Relaxed structures from a DFT study of these cases:
- a 2-atom In cluster on hydroxylated α-Al2O3(0001), with 15.3 bridging OH per nm²
- a single In adatom on hydroxylated α-Al2O3(0001), with 15.3 bridging OH per nm²
- a 3-atom In cluster on hydroxylated α-Al2O3(0001), with 15.3 bridging OH per nm²
- a 4-atom In cluster on hydroxylated α-Al2O3(0001), with 15.3 bridging OH per nm²
- a 5-atom In cluster on hydroxylated α-Al2O3(0001), with 15.3 bridging OH per nm²
- a 6-atom In cluster on hydroxylated α-Al2O3(0001), with 15.3 bridging OH per nm²

They can include metastable forms and reference structures, such as a clean host or a free molecule. Learned potentials proposed many of the starting structures, and made any amorphous part.

A slab (Al49H21In6O84), relaxed in r2SCAN+rVV10 with the first 35 atoms held:
160
Lattice="12.5758 0 0 -6.2879 10.891 0 0 0 26" pbc="T T F"
Al 0.001 0 2
Al 8.085 1.556 2
Al 3.594 3.112 2
Al -0.897 4.668 2
Al 7.187 6.224 2
Al 2.696 7.78 2
Al -1.796 9.336 2
O 11.002 0.59 2.137
O 1.299 1.069 2.137
O 3.871 1.453 2.137
O 6.511 2.146 2.137
O 9.383 2.625 2.137
O -0.621 3.009 2.137
O 2.019 3.702 2.137
O 4.892 4.181 2.137
O 7.464 4.565 2.137
O -2.472 5.258 2.137
O 0.401 5.737 2.137
O 2.972 6.121 2.137
O 5.612 6.814 2.137
O -4.091 7.293 2.137
O -1.519 7.677 2.137
O 1.121 8.369 2.137
O 3.994 8.848 2.137
O 6.565 9.233 2.137
O -3.37 9.925 2.137
O -0.498 10.404 2.137
O 2.074 10.788 2.137
Al 5.39 1.038 3.002
Al 0.899 2.594 3.002
Al 8.984 4.149 3.002
Al 4.492 5.705 3.002
Al 0.001 7.261 3.002
Al -4.49 8.817 3.002
Al 3.594 10.373 3.002
Al 2.696 0.519 3.279
Al 10.78 2.076 3.279
Al 6.288 3.631 3.278
Al 1.797 5.186 3.281
Al -2.694 6.742 3.28
Al 5.392 8.298 3.279
Al 0.898 9.854 3.279
O 4.275 0.067 4.281
O 6.788 0.557 4.276
O 9.598 0.93 4.28
O -0.217 1.622 4.283
O 2.294 2.113 4.28
O 5.105 2.488 4.277
O 7.868 3.179 4.275
O 10.383 3.669 4.279
O 0.614 4.044 4.282
O 3.376 4.734 4.28
O 5.889 5.225 4.276
O 8.701 5.599 4.277
O -1.112 6.292 4.283
O 1.397 6.785 4.284
O 4.21 7.156 4.278
O 6.972 7.846 4.279
O -3.091 8.337 4.278
O -0.279 8.711 4.283
O 2.478 9.401 4.282
O 4.99 9.895 4.28
O -4.772 10.268 4.278
Al 8.082 1.558 5.141
Al 7.188 6.221 5.149
Al 2.699 7.778 5.145
Al -1.794 9.334 5.149
Al -6.284 10.889 5.145
Al 3.593 3.111 5.152
Al -0.899 4.669 5.155
Al 5.384 1.04 5.61
Al 0.896 2.594 5.614
Al 8.981 4.153 5.611
Al 4.49 5.702 5.61
Al 0 7.261 5.618
Al -4.489 8.813 5.611
Al 3.591 10.376 5.608
O 9.192 2.514 6.446
O 8.355 0.11 6.466
O 11.188 0.481 6.475
O 1.11 0.961 6.471
O 3.863 1.675 6.46
O 6.694 2.038 6.451
O -0.624 3.224 6.473
O 2.202 3.589 6.468
O 4.704 4.072 6.461
O 7.459 4.787 6.457
O -2.282 5.148 6.461
O 0.218 5.628 6.469
O 2.963 6.343 6.453
O 5.801 6.7 6.454
O 8.304 7.183 6.461
O -1.518 7.9 6.467
O 1.309 8.266 6.488
O 3.804 8.745 6.466
O 6.56 9.453 6.451
O -3.182 9.813 6.461
O -0.686 10.298 6.461
Al 2.702 0.515 7.395
Al 10.766 2.076 7.386
Al 6.286 3.629 7.391
Al 1.798 5.182 7.396
Al -2.691 6.737 7.396
Al 5.397 8.287 7.383
Al 0.882 9.862 7.391
Al 8.057 1.579 7.703
Al 3.57 3.129 7.726
Al -0.918 4.683 7.732
Al 7.168 6.239 7.72
Al 2.691 7.779 7.708
Al -1.818 9.35 7.72
Al 6.282 10.889 7.707
O 4.23 7.32 8.543
O 6.93 0.451 8.584
H 4.82 0.606 8.642
O 9.599 1.105 8.553
O 2.439 1.997 8.606
H 0.353 2.152 8.648
O 5.11 2.655 8.567
O 7.66 3.094 8.612
O 10.514 3.551 8.573
H 8.407 3.716 8.642
O 0.623 4.213 8.575
O 3.171 4.654 8.621
O 6.035 5.113 8.598
H 3.928 5.263 8.649
O 8.705 5.768 8.569
O -1.323 6.202 8.632
O 1.566 6.679 8.626
O 6.768 7.767 8.608
O -2.94 8.222 8.609
H 7.524 8.377 8.643
O -0.269 8.901 8.593
O 2.338 9.345 8.646
O 5.145 9.784 8.603
H 3.077 9.982 8.553
O -4.759 10.425 8.556
O -2.215 10.874 8.62
O -0.398 1.525 8.652
H -0.57 6.815 8.678
H 5.503 9.445 9.434
H 7.196 0.296 9.497
H 9.646 1.437 9.464
H 2.794 1.722 9.454
H 5.279 2.892 9.479
H -1.892 3.352 9.501
H 0.775 4.452 9.489
H 6.388 4.854 9.453
H 8.862 6.01 9.482
H 1.961 6.379 9.451
H 4.398 7.484 9.48
H -2.575 7.952 9.454
H -0.194 9.227 9.493
H -4.58 10.577 9.485
In 11.711 1.143 11.132
In 2.505 9.126 11.06
In 8.995 1.436 12.046
In 5.183 8.697 12.076
In 2.464 10.189 13.875
In 5.418 10.866 13.866

A slab (Al49H21In6O84), relaxed in r2SCAN+rVV10 with the first 35 atoms held:
160
Lattice="12.5758 0 0 -6.2879 10.891 0 0 0 26" pbc="T T F"
Al 0.001 0 2
Al 8.085 1.556 2
Al 3.594 3.112 2
Al -0.897 4.668 2
Al 7.187 6.224 2
Al 2.696 7.78 2
Al -1.796 9.336 2
O 11.002 0.59 2.137
O 1.299 1.069 2.137
O 3.871 1.453 2.137
O 6.511 2.146 2.137
O 9.383 2.625 2.137
O -0.621 3.009 2.137
O 2.019 3.702 2.137
O 4.892 4.181 2.137
O 7.464 4.565 2.137
O -2.472 5.258 2.137
O 0.401 5.737 2.137
O 2.972 6.121 2.137
O 5.612 6.814 2.137
O -4.091 7.293 2.137
O -1.519 7.677 2.137
O 1.121 8.369 2.137
O 3.994 8.848 2.137
O 6.565 9.233 2.137
O -3.37 9.925 2.137
O -0.498 10.404 2.137
O 2.074 10.788 2.137
Al 5.39 1.038 3.002
Al 0.899 2.594 3.002
Al 8.984 4.149 3.002
Al 4.492 5.705 3.002
Al 0.001 7.261 3.002
Al -4.49 8.817 3.002
Al 3.594 10.373 3.002
Al 2.694 0.518 3.281
Al 10.782 2.075 3.281
Al 6.288 3.633 3.279
Al 1.797 5.186 3.282
Al -2.693 6.742 3.28
Al 5.391 8.299 3.281
Al 0.898 9.853 3.28
O 4.275 0.067 4.278
O 6.788 0.563 4.283
O 9.594 0.932 4.281
O -0.214 1.619 4.28
O 2.301 2.113 4.281
O 5.105 2.489 4.282
O 7.868 3.177 4.28
O 10.383 3.669 4.278
O 0.618 4.042 4.279
O 3.378 4.734 4.281
O 5.891 5.227 4.276
O 8.701 5.599 4.276
O -1.111 6.285 4.281
O 1.399 6.784 4.279
O 4.205 7.158 4.277
O 6.972 7.845 4.276
O -3.091 8.338 4.273
O -0.283 8.712 4.279
O 2.476 9.403 4.283
O 4.989 9.894 4.278
O -4.776 10.267 4.277
Al 8.085 1.56 5.146
Al 7.189 6.225 5.148
Al 2.695 7.779 5.15
Al -1.798 9.334 5.145
Al 3.593 3.114 5.152
Al -0.892 4.662 5.157
Al -6.287 10.888 5.156
Al 5.387 1.04 5.608
Al 0.9 2.588 5.617
Al 8.989 4.151 5.605
Al 4.491 5.712 5.611
Al -0.001 7.253 5.614
Al -4.498 8.815 5.611
Al 3.589 10.375 5.612
O 8.343 0.119 6.473
O 11.183 0.478 6.466
O 1.116 0.959 6.469
O 3.881 1.665 6.482
O 6.687 2.054 6.483
O 9.197 2.516 6.464
O -0.617 3.228 6.468
O 2.213 3.58 6.471
O 4.707 4.074 6.465
O 7.471 4.794 6.454
O -2.281 5.136 6.466
O 0.223 5.624 6.469
O 2.969 6.343 6.464
O 5.801 6.713 6.451
O 8.305 7.185 6.461
O -1.523 7.888 6.46
O 1.301 8.262 6.475
O 3.798 8.746 6.471
O 6.56 9.457 6.462
O -3.19 9.805 6.462
O -0.699 10.299 6.457
Al 2.695 0.503 7.4
Al 10.789 2.068 7.404
Al 6.295 3.682 7.379
Al 1.807 5.175 7.4
Al -2.689 6.718 7.398
Al 5.392 8.301 7.396
Al 0.866 9.857 7.379
Al 12.555 0.019 7.731
Al 8.082 1.576 7.707
Al 3.593 3.107 7.721
Al -0.906 4.677 7.732
Al 7.176 6.269 7.718
Al 2.675 7.793 7.715
Al -1.84 9.306 7.709
O 6.02 5.15 8.546
O 6.854 0.52 8.582
O 9.597 1.088 8.559
O -0.423 1.539 8.625
O 2.474 1.985 8.61
O 7.71 3.125 8.62
O -2.052 3.552 8.598
H 8.466 3.745 8.558
O 0.637 4.207 8.576
O 3.201 4.636 8.621
H 3.943 5.267 8.623
O 8.704 5.748 8.556
O -1.317 6.194 8.626
O 1.556 6.67 8.607
O 4.213 7.33 8.558
O 6.761 7.775 8.621
O -2.958 8.185 8.597
O -0.279 8.908 8.561
O 2.279 9.351 8.63
O 5.123 9.786 8.596
H 3.028 9.981 8.593
O -4.772 10.427 8.566
O -2.266 10.792 8.649
H 5.568 1.869 8.697
H 0.323 2.16 8.667
O 5.152 2.748 8.669
H -0.568 6.81 8.681
H 7.503 8.401 8.663
H 4.852 0.362 8.802
H 7.068 0.302 9.509
H 9.731 1.234 9.501
H 2.778 1.726 9.486
H -1.75 3.283 9.469
H 0.788 4.439 9.493
H 6.237 4.95 9.468
H 8.858 5.962 9.478
H 1.875 6.423 9.48
H 4.41 7.471 9.486
H -2.615 7.952 9.464
H -0.179 9.181 9.484
H 5.441 9.532 9.466
H -4.583 10.619 9.485
In 4.733 3.347 11.131
In 7.704 3.414 11.183
In 2.299 8.997 11.166
In 5.241 0.628 12.231
In 8.06 0.763 12.165
In -0.428 8.771 12.199

A slab (Al49H21In6O84), relaxed in r2SCAN+rVV10 with the first 35 atoms held:
160
Lattice="12.5758 0 0 -6.2879 10.891 0 0 0 26" pbc="T T F"
Al 0.001 0 2
Al 8.085 1.556 2
Al 3.594 3.112 2
Al -0.897 4.668 2
Al 7.187 6.224 2
Al 2.696 7.78 2
Al -1.796 9.336 2
O 11.002 0.59 2.137
O 1.299 1.069 2.137
O 3.871 1.453 2.137
O 6.511 2.146 2.137
O 9.383 2.625 2.137
O -0.621 3.009 2.137
O 2.019 3.702 2.137
O 4.892 4.181 2.137
O 7.464 4.565 2.137
O -2.472 5.258 2.137
O 0.401 5.737 2.137
O 2.972 6.121 2.137
O 5.612 6.814 2.137
O -4.091 7.293 2.137
O -1.519 7.677 2.137
O 1.121 8.369 2.137
O 3.994 8.848 2.137
O 6.565 9.233 2.137
O -3.37 9.925 2.137
O -0.498 10.404 2.137
O 2.074 10.788 2.137
Al 5.39 1.038 3.002
Al 0.899 2.594 3.002
Al 8.984 4.149 3.002
Al 4.492 5.705 3.002
Al 0.001 7.261 3.002
Al -4.49 8.817 3.002
Al 3.594 10.373 3.002
Al 2.695 0.52 3.28
Al 10.78 2.075 3.28
Al 6.289 3.63 3.28
Al 1.797 5.186 3.28
Al -2.695 6.741 3.279
Al 5.393 8.3 3.279
Al 0.898 9.856 3.279
O 4.278 0.066 4.28
O 6.789 0.556 4.28
O 9.596 0.931 4.281
O -0.214 1.625 4.281
O 2.297 2.119 4.279
O 5.107 2.488 4.279
O 7.869 3.175 4.28
O 10.38 3.668 4.277
O 0.615 4.049 4.283
O 3.376 4.735 4.284
O 5.888 5.225 4.275
O 8.699 5.598 4.277
O -1.112 6.288 4.281
O 1.398 6.785 4.282
O 4.206 7.155 4.277
O 6.971 7.846 4.276
O -3.092 8.337 4.275
O -0.281 8.71 4.283
O 2.478 9.402 4.279
O 4.993 9.898 4.276
O -4.772 10.27 4.275
Al 7.187 6.221 5.149
Al 2.697 7.782 5.138
Al -1.799 9.333 5.149
Al 0.007 0.003 5.154
Al 8.084 1.555 5.157
Al 3.596 3.11 5.156
Al -0.903 4.664 5.151
Al 5.386 1.036 5.614
Al 0.897 2.597 5.616
Al 8.975 4.143 5.614
Al 4.493 5.703 5.609
Al -0.005 7.265 5.609
Al -4.491 8.818 5.607
Al 3.6 10.383 5.606
O 8.364 0.112 6.472
O 11.191 0.484 6.466
O 1.119 0.967 6.466
O 3.867 1.679 6.464
O 6.695 2.028 6.467
O 9.195 2.513 6.469
O -0.621 3.24 6.465
O 2.2 3.597 6.477
O 4.701 4.075 6.469
O 7.454 4.782 6.461
O -2.291 5.142 6.459
O 0.214 5.649 6.484
O 2.966 6.346 6.467
O 5.801 6.704 6.451
O 8.292 7.183 6.454
O -1.527 7.888 6.465
O 1.316 8.262 6.482
O 3.822 8.748 6.453
O 6.572 9.464 6.454
O -3.181 9.812 6.456
O -0.681 10.285 6.463
Al 2.704 0.515 7.397
Al 10.783 2.074 7.4
Al 6.287 3.623 7.397
Al 1.792 5.191 7.396
Al -2.731 6.727 7.385
Al 5.426 8.308 7.383
Al 0.898 9.857 7.382
Al -0.01 0.029 7.729
Al 8.061 1.571 7.736
Al 3.567 3.135 7.731
Al -0.925 4.687 7.72
Al 7.147 6.236 7.723
Al 2.753 7.803 7.689
Al -1.818 9.337 7.713
O 4.268 7.318 8.525
O 6.92 0.422 8.58
H 4.832 0.586 8.649
O 9.604 1.091 8.572
O -0.421 1.546 8.626
O 2.447 2.005 8.612
O 5.104 2.659 8.572
O 7.65 3.088 8.631
O -2.048 3.555 8.603
O 0.62 4.265 8.581
O 3.172 4.69 8.62
O 6.016 5.109 8.598
H 3.951 5.277 8.612
O 8.675 5.755 8.563
O -1.398 6.18 8.629
O 6.779 7.77 8.61
O -2.954 8.222 8.59
H 7.544 8.369 8.642
O -0.25 8.813 8.57
O 2.33 9.329 8.636
O 5.142 9.785 8.586
H 3.057 9.983 8.575
O -4.758 10.44 8.563
O -2.206 10.859 8.614
H 0.335 2.156 8.669
H 8.397 3.709 8.669
O 1.623 6.732 8.685
H -0.818 6.939 8.739
H 0.819 7.281 8.708
H 7.118 0.209 9.499
H 9.765 1.309 9.491
H 2.801 1.736 9.463
H 5.284 2.876 9.487
H -1.699 3.301 9.461
H 0.734 4.496 9.507
H 6.365 4.861 9.458
H 8.871 5.994 9.47
H 4.415 7.49 9.462
H -2.682 8.034 9.495
H -0.207 9.079 9.509
H 5.447 9.513 9.456
H -4.585 10.637 9.483
In 2.346 6.223 10.956
In 2.692 9.125 11.171
In -0.679 6.922 11.754
In -0.112 9.62 12.213
In 1.183 6.172 13.815
In 1.876 9.003 14.22

A slab (Al49H21In6O84), relaxed in r2SCAN+rVV10 with the first 35 atoms held:
160
Lattice="12.5758 0 0 -6.2879 10.891 0 0 0 26" pbc="T T F"
Al 0.001 0 2
Al 8.085 1.556 2
Al 3.594 3.112 2
Al -0.897 4.668 2
Al 7.187 6.224 2
Al 2.696 7.78 2
Al -1.796 9.336 2
O 11.002 0.59 2.137
O 1.299 1.069 2.137
O 3.871 1.453 2.137
O 6.511 2.146 2.137
O 9.383 2.625 2.137
O -0.621 3.009 2.137
O 2.019 3.702 2.137
O 4.892 4.181 2.137
O 7.464 4.565 2.137
O -2.472 5.258 2.137
O 0.401 5.737 2.137
O 2.972 6.121 2.137
O 5.612 6.814 2.137
O -4.091 7.293 2.137
O -1.519 7.677 2.137
O 1.121 8.369 2.137
O 3.994 8.848 2.137
O 6.565 9.233 2.137
O -3.37 9.925 2.137
O -0.498 10.404 2.137
O 2.074 10.788 2.137
Al 5.39 1.038 3.002
Al 0.899 2.594 3.002
Al 8.984 4.149 3.002
Al 4.492 5.705 3.002
Al 0.001 7.261 3.002
Al -4.49 8.817 3.002
Al 3.594 10.373 3.002
Al 2.694 0.521 3.28
Al 10.78 2.075 3.281
Al 6.29 3.631 3.28
Al 1.797 5.188 3.281
Al -2.694 6.741 3.281
Al 5.389 8.297 3.281
Al 0.901 9.854 3.281
O 4.275 0.065 4.281
O 6.789 0.557 4.279
O 9.601 0.93 4.28
O -0.216 1.623 4.28
O 2.297 2.114 4.277
O 5.108 2.488 4.277
O 7.87 3.173 4.281
O 10.382 3.67 4.278
O 0.611 4.046 4.277
O 3.379 4.734 4.277
O 5.891 5.226 4.275
O 8.698 5.6 4.277
O -1.118 6.292 4.282
O 1.397 6.783 4.278
O 4.207 7.156 4.278
O 6.97 7.846 4.28
O -3.095 8.344 4.284
O -0.285 8.713 4.28
O 2.481 9.399 4.281
O 4.996 9.892 4.281
O -4.775 10.268 4.282
Al 0.001 0.003 5.149
Al 3.594 3.114 5.148
Al 7.185 6.222 5.147
Al -1.794 9.338 5.143
Al 8.091 1.55 5.155
Al -0.9 4.668 5.156
Al 2.695 7.776 5.154
Al 5.396 1.04 5.604
Al 0.895 2.605 5.612
Al 8.982 4.141 5.613
Al 4.485 5.704 5.611
Al -0.005 7.262 5.616
Al -4.491 8.817 5.609
Al 3.595 10.368 5.616
O 2.208 3.605 6.449
O 8.364 0.115 6.467
O 11.196 0.47 6.469
O 1.111 0.962 6.463
O 3.878 1.68 6.455
O 6.701 2.025 6.466
O 9.204 2.511 6.467
O -0.623 3.232 6.467
O 4.712 4.073 6.462
O 7.459 4.775 6.461
O -2.295 5.144 6.465
O 0.207 5.634 6.466
O 2.968 6.346 6.462
O 5.793 6.692 6.463
O 8.289 7.184 6.462
O -1.54 7.907 6.463
O 1.303 8.258 6.466
O 3.813 8.739 6.469
O 6.578 9.446 6.483
O -3.196 9.839 6.489
O -0.685 10.299 6.469
Al 2.696 0.575 7.374
Al 10.79 2.069 7.397
Al 6.293 3.605 7.396
Al 1.791 5.19 7.395
Al -2.714 6.737 7.389
Al 5.391 8.283 7.395
Al 0.909 9.847 7.402
Al 8.078 1.566 7.729
Al 3.582 3.161 7.718
Al -0.929 4.701 7.732
Al 7.147 6.188 7.712
Al 2.676 7.796 7.729
Al -1.798 9.348 7.7
Al 6.284 10.889 7.717
O 2.427 2.039 8.531
O 4.124 0.01 8.633
O 6.935 0.442 8.602
H 4.875 0.635 8.565
O 9.62 1.09 8.57
O -0.391 1.527 8.623
H 0.345 2.166 8.617
O 5.109 2.634 8.558
O 7.667 3.083 8.625
O -2.044 3.551 8.604
O 0.612 4.225 8.569
O 3.166 4.664 8.623
O 6.023 5.076 8.602
O 8.698 5.789 8.57
O -1.353 6.235 8.605
O 1.538 6.675 8.6
O 4.217 7.322 8.572
O 6.743 7.701 8.631
O -3.03 8.306 8.58
O -0.285 8.873 8.561
O 2.274 9.317 8.626
O 5.169 9.767 8.609
H 8.417 3.701 8.664
H 3.908 5.291 8.663
H -0.607 6.855 8.661
H 7.597 8.148 8.66
H -4.316 9.664 8.734
H 3.019 9.94 8.66
O -4.734 10.539 8.678
H 7.259 0.172 9.466
H 9.782 1.312 9.488
H 2.586 1.854 9.47
H 5.26 2.851 9.479
H -1.709 3.312 9.471
H 0.793 4.428 9.487
H 6.378 4.832 9.461
H 8.86 6.016 9.492
H 1.874 6.414 9.461
H 4.384 7.548 9.488
H -2.802 8.075 9.5
H -0.141 9.014 9.499
H 5.469 9.523 9.491
In 3.996 0.16 11.082
In 1.089 0.341 11.104
In 7.635 8.008 11.66
In -2.223 8.29 12.26
In -5.543 9.86 13.764
In -2.67 10.433 14.175

A slab (Al49H21In6O84), relaxed in PBEsol with the first 35 atoms held:
160
Lattice="12.5758 0 0 -6.2879 10.891 0 0 0 26" pbc="T T F"
Al 0.001 0 2
Al 8.085 1.556 2
Al 3.594 3.112 2
Al -0.897 4.668 2
Al 7.187 6.224 2
Al 2.696 7.78 2
Al -1.796 9.336 2
O 11.002 0.59 2.137
O 1.299 1.069 2.137
O 3.871 1.453 2.137
O 6.511 2.146 2.137
O 9.383 2.625 2.137
O -0.621 3.009 2.137
O 2.019 3.702 2.137
O 4.892 4.181 2.137
O 7.464 4.565 2.137
O -2.472 5.258 2.137
O 0.401 5.737 2.137
O 2.972 6.121 2.137
O 5.612 6.814 2.137
O -4.091 7.293 2.137
O -1.519 7.677 2.137
O 1.121 8.369 2.137
O 3.994 8.848 2.137
O 6.565 9.233 2.137
O -3.37 9.925 2.137
O -0.498 10.404 2.137
O 2.074 10.788 2.137
Al 5.39 1.038 3.002
Al 0.899 2.594 3.002
Al 8.984 4.149 3.002
Al 4.492 5.705 3.002
Al 0.001 7.261 3.002
Al -4.49 8.817 3.002
Al 3.594 10.373 3.002
Al 2.694 0.518 3.293
Al 10.782 2.074 3.294
Al 6.288 3.633 3.292
Al 1.797 5.186 3.294
Al -2.693 6.742 3.292
Al 5.391 8.299 3.293
Al 0.898 9.853 3.293
O 4.274 0.069 4.288
O 6.786 0.56 4.293
O 9.596 0.931 4.291
O -0.216 1.622 4.291
O 2.3 2.111 4.29
O 5.108 2.489 4.291
O 7.867 3.18 4.289
O 10.382 3.666 4.288
O 0.622 4.042 4.29
O 3.376 4.737 4.291
O 5.889 5.225 4.286
O 8.704 5.599 4.285
O -1.112 6.287 4.291
O 1.398 6.782 4.29
O 4.208 7.158 4.287
O 6.971 7.847 4.286
O -3.093 8.335 4.284
O -0.28 8.712 4.289
O 2.474 9.406 4.294
O 4.987 9.892 4.288
O -4.774 10.267 4.287
Al 8.085 1.561 5.159
Al 3.593 3.114 5.165
Al -0.891 4.661 5.169
Al 7.189 6.225 5.162
Al 2.696 7.78 5.162
Al -1.798 9.333 5.158
Al 6.288 10.888 5.168
Al 5.387 1.04 5.621
Al 0.9 2.588 5.63
Al 8.988 4.151 5.618
Al 4.491 5.712 5.624
Al -0.001 7.253 5.628
Al -4.499 8.815 5.623
Al 3.587 10.376 5.626
O 8.338 0.12 6.493
O 11.183 0.478 6.486
O 1.118 0.958 6.487
O 3.879 1.665 6.497
O 6.688 2.056 6.5
O 9.199 2.514 6.481
O -0.618 3.228 6.484
O 2.215 3.579 6.492
O 4.707 4.072 6.483
O 7.47 4.796 6.471
O -2.279 5.135 6.484
O 0.226 5.623 6.487
O 2.968 6.344 6.482
O 5.801 6.715 6.471
O 8.306 7.183 6.479
O -1.525 7.888 6.477
O 1.3 8.263 6.496
O 3.798 8.746 6.489
O 6.558 9.458 6.478
O -3.19 9.804 6.479
O -0.7 10.297 6.478
Al 2.697 0.502 7.421
Al 10.789 2.067 7.427
Al 6.296 3.685 7.403
Al 1.81 5.173 7.423
Al -2.688 6.715 7.418
Al 5.391 8.302 7.417
Al 0.861 9.859 7.407
Al 8.08 1.579 7.733
Al 3.595 3.105 7.749
Al 7.174 6.272 7.748
Al 2.673 7.797 7.74
Al -1.844 9.302 7.737
Al 12.555 0.021 7.756
Al -0.906 4.676 7.757
O 6.825 0.534 8.616
O 9.595 1.07 8.589
O 2.469 1.98 8.646
O 7.72 3.136 8.646
O 10.517 3.55 8.629
H 8.485 3.77 8.58
O 0.641 4.19 8.603
O 6.007 5.151 8.579
H 3.967 5.279 8.641
O 8.707 5.729 8.582
O 1.548 6.669 8.641
O 4.213 7.319 8.59
O -2.968 8.178 8.632
O -0.279 8.898 8.598
O 5.117 9.786 8.629
H 3.04 10.013 8.613
O -4.768 10.409 8.594
O -0.418 1.548 8.657
H 5.605 1.848 8.713
H 0.338 2.181 8.681
O 5.162 2.733 8.696
O 3.209 4.643 8.655
O -1.311 6.201 8.657
H -0.547 6.824 8.691
O 6.765 7.787 8.653
H 7.518 8.425 8.677
O 2.284 9.365 8.657
O -2.259 10.798 8.682
H 4.888 0.359 8.787
H 9.705 1.243 9.543
H 2.831 1.701 9.507
H -1.721 3.247 9.488
H 0.793 4.455 9.522
H 6.239 4.921 9.505
H 8.861 5.959 9.511
H 1.918 6.406 9.502
H 4.395 7.514 9.522
H -2.574 7.913 9.48
H -0.177 9.183 9.532
H 5.484 9.5 9.482
H -4.576 10.643 9.513
H 7.043 0.313 9.559
In 4.753 3.321 11.143
In 7.703 3.436 11.205
In 2.317 9.034 11.173
In 8.103 0.794 12.167
In 5.28 0.643 12.294
In -0.353 8.794 12.287

A slab (Al49H21In6O84), relaxed in rev-vdW-DF2 with the first 35 atoms held:
160
Lattice="12.5758 0 0 -6.2879 10.891 0 0 0 26" pbc="T T F"
Al 0.001 0 2
Al 8.085 1.556 2
Al 3.594 3.112 2
Al -0.897 4.668 2
Al 7.187 6.224 2
Al 2.696 7.78 2
Al -1.796 9.336 2
O 11.002 0.59 2.137
O 1.299 1.069 2.137
O 3.871 1.453 2.137
O 6.511 2.146 2.137
O 9.383 2.625 2.137
O -0.621 3.009 2.137
O 2.019 3.702 2.137
O 4.892 4.181 2.137
O 7.464 4.565 2.137
O -2.472 5.258 2.137
O 0.401 5.737 2.137
O 2.972 6.121 2.137
O 5.612 6.814 2.137
O -4.091 7.293 2.137
O -1.519 7.677 2.137
O 1.121 8.369 2.137
O 3.994 8.848 2.137
O 6.565 9.233 2.137
O -3.37 9.925 2.137
O -0.498 10.404 2.137
O 2.074 10.788 2.137
Al 5.39 1.038 3.002
Al 0.899 2.594 3.002
Al 8.984 4.149 3.002
Al 4.492 5.705 3.002
Al 0.001 7.261 3.002
Al -4.49 8.817 3.002
Al 3.594 10.373 3.002
Al 2.694 0.519 3.301
Al 10.782 2.074 3.302
Al 6.288 3.633 3.3
Al 1.797 5.186 3.301
Al -2.693 6.742 3.3
Al 5.391 8.299 3.301
Al 0.898 9.853 3.301
O 4.273 0.068 4.298
O 6.788 0.56 4.302
O 9.595 0.933 4.302
O -0.217 1.621 4.301
O 2.301 2.111 4.3
O 5.107 2.49 4.301
O 7.866 3.179 4.3
O 10.383 3.666 4.298
O 0.62 4.043 4.299
O 3.376 4.736 4.301
O 5.891 5.225 4.296
O 8.704 5.601 4.295
O -1.113 6.286 4.301
O 1.399 6.782 4.299
O 4.208 7.159 4.297
O 6.97 7.846 4.296
O -3.091 8.335 4.293
O -0.281 8.713 4.299
O 2.473 9.405 4.304
O 4.989 9.892 4.298
O -4.774 10.269 4.297
Al 8.085 1.561 5.175
Al 3.593 3.114 5.179
Al -0.891 4.662 5.184
Al 7.189 6.224 5.176
Al 2.695 7.779 5.176
Al -1.798 9.334 5.172
Al 6.288 10.888 5.183
Al 5.387 1.041 5.638
Al 0.9 2.588 5.646
Al 8.988 4.151 5.635
Al 4.491 5.712 5.641
Al -0.001 7.253 5.643
Al -4.498 8.815 5.64
Al 3.588 10.376 5.642
O 8.341 0.119 6.515
O 11.182 0.48 6.506
O 1.118 0.958 6.508
O 3.88 1.664 6.521
O 6.687 2.055 6.522
O 9.201 2.515 6.503
O -0.619 3.226 6.506
O 2.213 3.581 6.51
O 4.709 4.073 6.502
O 7.47 4.794 6.493
O -2.281 5.138 6.505
O 0.226 5.624 6.508
O 2.968 6.343 6.502
O 5.8 6.717 6.489
O 8.307 7.185 6.5
O -1.524 7.887 6.499
O 1.3 8.264 6.513
O 3.8 8.746 6.509
O 6.558 9.455 6.5
O -3.191 9.807 6.499
O -0.696 10.299 6.499
Al 2.696 0.503 7.447
Al 6.296 3.682 7.431
Al 1.81 5.173 7.447
Al -2.688 6.717 7.445
Al 5.391 8.302 7.443
Al 0.867 9.857 7.431
Al 10.789 2.068 7.452
Al 12.555 0.02 7.783
Al 8.08 1.581 7.761
Al 3.596 3.107 7.775
Al -0.905 4.678 7.784
Al 7.176 6.272 7.772
Al 2.673 7.796 7.767
Al -1.842 9.306 7.761
O 9.596 1.076 8.623
H 8.481 3.761 8.622
O 0.64 4.192 8.635
O 6.008 5.155 8.608
O 8.707 5.736 8.615
O 4.214 7.318 8.618
O -0.278 8.897 8.624
O -4.77 10.414 8.626
O 6.839 0.528 8.656
O -0.418 1.544 8.689
O 2.463 1.986 8.671
H 0.338 2.173 8.726
O 5.155 2.743 8.73
O 7.716 3.134 8.678
O 10.516 3.554 8.66
O 3.206 4.644 8.683
H 3.96 5.279 8.68
O -1.309 6.201 8.688
O 1.543 6.671 8.667
H -0.549 6.822 8.733
O 6.765 7.783 8.686
O -2.97 8.188 8.658
H 7.517 8.417 8.722
O 2.281 9.357 8.69
O 5.114 9.788 8.659
H 3.039 9.995 8.663
O -2.258 10.8 8.712
H 4.878 0.372 8.829
H 5.591 1.863 8.772
H 2.787 1.722 9.55
H -1.742 3.279 9.535
H 6.228 4.939 9.535
H 8.861 5.965 9.544
H 1.879 6.418 9.544
H -2.614 7.947 9.529
H 5.452 9.526 9.53
H 7.072 0.306 9.59
H 9.724 1.248 9.572
H 0.791 4.44 9.558
H 4.408 7.483 9.552
H -0.176 9.18 9.555
H -4.584 10.63 9.551
In 4.7 3.326 11.259
In 7.724 3.458 11.32
In 2.29 8.956 11.295
In 8.066 0.757 12.315
In -0.497 8.619 12.28
In 5.205 0.551 12.387
